Crystal record: TaNb7AlGaGe2 (P1)

TaNb7AlGaGe2 was derived from Ta4AlGe (I422; itself a constructed crystal) by replacing 50% of the Al by Ga in an ordered pattern, then replacing 87.5% of the Ta by Nb in an ordered pattern.

Method
Structure relaxed by r2SCAN in our DFT code. Relaxed separately: the hybrid HSE06 (our DFT code) and PBEsol (our DFT code).

Computing times, on virtual CPUs of a shared AMD EPYC server
Method | k-points | One run
r2SCAN (our DFT code) | 6×5×5 | 2.1 min on 2 CPUs
PBEsol (our DFT code) | 6×5×5 | 2.3 min on 1 CPU
HSE06 (our DFT code) | 6×5×5 | 3 min on 6 CPUs
One run is the wall time to compute the 12-atom cell from scratch, at fixed geometry with those k-points, plus any analysis of its bands, orbitals and charges, which differs between methods.

HSE06 tends to make a metal's bands too wide and its moments too large, so a GGA is often nearer to measurement. The density of states is a broadened average over interpolated bands, and can be 20% or more from the value at the Fermi level itself.

Properties
Formation energy (eV/atom): r2SCAN gives −0.371, HSE06 gives −0.411, PBEsol gives −0.343
Volume per atom (Å³): r2SCAN gives 17.05, HSE06 gives 16.89, PBEsol gives 16.70
Bulk modulus (GPa): PBEsol gives 188
Density of states within 0.4 eV of E_F (states/eV per atom): r2SCAN gives 0.66, HSE06 gives 0.52, PBEsol gives 0.71
Shear modulus (GPa): PBEsol gives 102
Debye temperature from elasticity (K): PBEsol gives 439

It has no band gap in r2SCAN, and the states at the Fermi level are mainly Nb d. It has none in HSE06 either. VdW-DF2 in the program VASP disagrees on the formation energy, giving −0.173 eV/atom.

Stability
At 0 K, r2SCAN finds no imaginary vibration at the zone centre.

Structure
Triclinic, P1 (No. 1), with a = 5.206 Å, b = 6.268 Å, c = 6.270 Å, α = 90.0°, β = 90.0°, γ = 90.0°
Ga (0.000, 0.000, 0.000)
Al (0.500, 0.500, 0.501)
Ge (0.500, 0.000, 0.000), (0.000, 0.500, 0.500)
Nb (0.750, 0.843, 0.659), (0.250, 0.343, 0.157), (0.250, 0.156, 0.659), (0.750, 0.157, 0.341), (0.250, 0.659, 0.845), (0.750, 0.340, 0.842), (0.250, 0.842, 0.340)
Ta (0.750, 0.658, 0.156)